Relaxed point defects in Tl2Re3Se6 (C2/c)

Each is one defect in a periodic cell, named by the atoms that it adds and removes. Nearby atoms may have rearranged, and its site needn't be the most stable one. Unless it was free, the lattice is the bulk crystal's, which may come from another functional.

One interstitial H atom (HRe24Se48Tl16, charge +1), loosely relaxed in r2SCAN:
89
Lattice="0 10.0446 0 -0.1037 0 12.3588 17.4651 0 0.0028" pbc="T T T"
Tl 15.499 2.375 0.002
Tl 6.93 7.522 0.115
Re 2.831 3.469 0.277
Se 7.274 3.668 0.264
Re 11.544 8.499 0.299
Se 16.006 8.666 0.282
Se 12.987 0.491 0.803
Se 4.237 5.522 0.776
Se 0.73 4.852 0.928
Re 3.679 1.111 1.016
Re 12.393 6.128 1.035
Se 9.38 9.765 0.998
Re 5.109 3.26 1.548
H 17.346 3.827 1.58
Re 13.834 8.27 1.566
Se 5.906 0.93 2.158
Se 14.623 5.941 2.185
Se 11.233 4.218 2.448
Se 2.506 9.275 2.46
Se 2.928 2.805 2.721
Se 11.652 7.834 2.74
Tl 17.36 0.967 3.11
Tl 8.712 2.156 3.113
Tl 8.697 5.982 3.102
Tl 17.385 7.295 3.226
Se 14.486 2.818 3.465
Se 5.756 7.832 3.457
Se 6.172 4.21 3.754
Se 14.892 9.229 3.78
Se 11.517 0.926 4.04
Se 2.782 5.945 4.025
Re 12.307 3.256 4.648
Re 3.58 8.271 4.642
Re 13.749 1.116 5.183
Se 16.761 4.761 5.2
Re 5.018 6.126 5.168
Se 8.04 9.766 5.204
Se 4.425 0.491 5.403
Se 13.146 5.524 5.407
Re 14.597 3.488 5.905
Se 10.144 3.655 5.94
Re 5.871 8.496 5.897
Se 1.408 8.668 5.931
Tl 1.815 2.513 6.054
Tl 10.517 7.539 6.072
Tl 6.849 2.504 6.298
Se 15.956 1.378 6.448
Se 7.218 6.382 6.439
Tl 15.534 7.503 6.361
Re 11.494 1.544 6.482
Re 2.764 6.554 6.471
Se 4.213 4.516 6.968
Se 12.942 9.551 6.98
Se 9.326 0.274 7.175
Re 12.344 3.916 7.208
Se 0.596 5.285 7.165
Re 3.616 8.925 7.198
Re 13.784 1.773 7.737
Re 5.055 6.782 7.73
Se 5.85 9.111 8.339
Se 14.58 4.1 8.351
Se 2.47 0.805 8.609
Se 11.198 5.838 8.617
Se 11.607 2.211 8.921
Se 2.874 7.22 8.911
Tl -0.047 2.838 9.212
Tl -0.047 9.064 9.232
Tl 8.684 4.075 9.277
Tl 8.669 7.893 9.26
Se 5.719 2.216 9.637
Se 14.443 7.218 9.658
Se 14.86 0.769 9.919
Se 6.13 5.829 9.936
Se 2.747 4.098 10.197
Se 11.474 9.116 10.217
Re 3.541 1.769 10.81
Re 12.26 6.784 10.83
Re 4.974 3.919 11.342
Se 7.996 0.28 11.385
Se 16.675 5.276 11.378
Re 13.701 8.923 11.364
Se 13.1 4.519 11.601
Se 4.404 9.549 11.56
Se 1.365 1.372 12.103
Re 5.833 1.549 12.077
Se 10.094 6.383 12.113
Re 14.545 6.553 12.101
Tl 1.858 7.872 12.246
Tl 10.46 2.521 12.263
